Relaxed surfaces of Ag6SO12 (F-43m)

Miller indices refer to the conventional cell with roughly a = 9.8 Å. A slab's termination, or an adsorbate's site, needn't be the most stable one. Unless it was free, the lattice is the bulk crystal's, which may come from another functional.

A (110) slab (18 Ag, 36 O and 3 S atoms), relaxed in r2SCAN:
57
Lattice="6.9738 0 0 0 9.8625 0 0 0 24.8762" pbc="T T F"
O 1.091 3.108 6.758
O 4.405 5.379 7.308
O 0.519 3.068 7.824
O 2.051 5.618 7.754
Ag 5.84 6.951 7.786
S 3.378 5.182 8.361
O 3.304 3.777 8.768
O 5.479 8.735 8.94
Ag 3.499 0.293 9.021
Ag 6.958 0.279 9.04
O 1.372 1.745 9.012
O 1.695 8.962 9.015
O 5.307 1.469 9.11
Ag 0.56 4.912 9.074
O 3.647 6.036 9.544
O 0.137 6.723 10.045
O 6.84 3.719 10.557
Ag 1.837 7.699 10.644
Ag 5.09 2.746 10.694
Ag 5.294 7.602 10.694
Ag 1.646 2.766 10.757
O 3.358 1.703 10.917
O 3.574 8.708 10.982
O 6.952 9.225 11.254
S 6.934 0.219 12.438
Ag 3.452 0.258 12.438
O 1.157 1.071 12.438
O 5.741 1.072 12.438
O 4.837 3.822 12.438
O 1.945 3.889 12.438
Ag 3.455 5.249 12.438
O 5.04 6.531 12.438
O 1.996 6.642 12.438
O 6.952 9.225 13.622
O 3.574 8.708 13.894
O 3.358 1.703 13.96
Ag 1.646 2.766 14.119
Ag 5.09 2.746 14.182
Ag 5.294 7.602 14.182
Ag 1.837 7.699 14.232
O 6.84 3.719 14.319
O 0.137 6.723 14.831
O 3.647 6.036 15.332
Ag 6.958 0.279 15.836
O 5.307 1.469 15.766
Ag 0.56 4.912 15.802
Ag 3.499 0.293 15.855
O 1.372 1.745 15.864
O 5.479 8.735 15.936
O 1.695 8.962 15.861
O 3.304 3.777 16.109
S 3.378 5.182 16.515
O 0.519 3.068 17.052
O 2.051 5.618 17.122
Ag 5.84 6.951 17.09
O 4.405 5.379 17.568
O 1.091 3.108 18.118

A (110) slab (18 Ag, 36 O and 3 S atoms), relaxed in r2SCAN:
57
Lattice="6.9738 0 0 0 9.8625 0 0 0 25.3608" pbc="T T F"
O 0 9.073 7.37
O 0 6.512 7.541
Ag 1.638 7.511 7.859
Ag 5.336 7.511 7.859
O 3.487 8.455 7.868
S 0 0.095 8.638
O 1.231 0.891 8.599
O 5.743 0.891 8.599
O 2.054 3.443 9.241
O 4.92 3.443 9.241
Ag 3.487 0.033 9.273
Ag 3.487 4.78 9.252
O 2.031 6.213 9.332
O 4.943 6.213 9.332
O 0 9.06 9.82
O 3.487 1.406 10.709
O 3.487 8.411 10.768
Ag 1.724 2.446 10.922
Ag 5.25 2.446 10.922
Ag 1.74 7.395 10.983
Ag 5.234 7.395 10.983
O 0 3.519 11.162
O 0 6.371 11.211
O 3.487 4.032 11.503
Ag 0 0.02 12.68
O 1.44 1.411 12.68
O 5.533 1.411 12.68
Ag 0 4.893 12.68
S 3.487 4.89 12.68
O 2.292 5.742 12.68
O 4.682 5.742 12.68
O 1.472 8.502 12.68
O 5.502 8.502 12.68
O 3.487 4.032 13.858
O 0 6.371 14.149
O 0 3.519 14.199
Ag 1.724 2.446 14.439
Ag 5.25 2.446 14.439
Ag 1.74 7.395 14.378
Ag 5.234 7.395 14.378
O 3.487 8.411 14.592
O 3.487 1.406 14.652
O 0 9.06 15.541
O 2.031 6.213 16.029
O 4.943 6.213 16.029
Ag 3.487 0.033 16.087
O 2.054 3.443 16.12
O 4.92 3.443 16.12
Ag 3.487 4.78 16.109
S 0 0.095 16.723
O 1.231 0.891 16.761
O 5.743 0.891 16.761
Ag 1.638 7.511 17.501
Ag 5.336 7.511 17.501
O 3.487 8.455 17.493
O 0 6.512 17.819
O 0 9.073 17.991

A (100) slab (18 Ag, 36 O and 3 S atoms), relaxed in r2SCAN:
57
Lattice="6.9738 0 0 0 6.9738 0 0 0 29.1937" pbc="T T F"
O 3.378 0.661 7.565
Ag 5.07 1.96 7.616
Ag 1.904 5.014 7.616
O 3.596 6.313 7.565
O 0.672 3.309 7.749
O 6.302 3.665 7.749
O 1.199 0.037 8.618
O 5.775 6.936 8.618
S 0 0 9.471
Ag 3.487 0 9.673
Ag 0 3.487 9.755
O 6.947 1.187 10.346
O 0.027 5.787 10.346
O 3.48 1.502 11.085
O 1.533 3.466 11.098
O 5.441 3.508 11.098
O 3.494 5.472 11.085
Ag 1.747 1.72 12.133
Ag 5.219 1.738 12.132
Ag 1.755 5.236 12.132
Ag 5.227 5.254 12.133
O 4.973 0.008 13.178
O 6.971 1.986 13.167
O 0.003 4.988 13.167
O 2.001 6.966 13.178
O 2.289 3.48 13.753
O 4.685 3.493 13.753
Ag 3.487 0 14.593
Ag 0 3.487 14.601
S 3.487 3.487 14.597
O 3.493 2.289 15.441
O 3.48 4.685 15.441
O 1.986 0.003 16.027
O 0.008 2.001 16.016
O 6.966 4.973 16.016
O 4.988 6.971 16.027
Ag 5.254 1.747 17.061
Ag 1.738 1.755 17.062
Ag 1.72 5.227 17.061
Ag 5.236 5.219 17.062
O 3.508 1.533 18.095
O 1.502 3.494 18.109
O 5.472 3.48 18.109
O 3.466 5.441 18.095
O 1.187 0.027 18.848
O 5.787 6.947 18.848
Ag 3.487 0 19.439
Ag 0 3.487 19.521
S 0 0 19.722
O 6.936 1.199 20.575
O 0.037 5.775 20.575
O 3.665 0.672 21.444
O 3.309 6.302 21.444
Ag 1.96 1.904 21.578
O 6.313 3.378 21.629
O 0.661 3.596 21.629
Ag 5.014 5.07 21.578
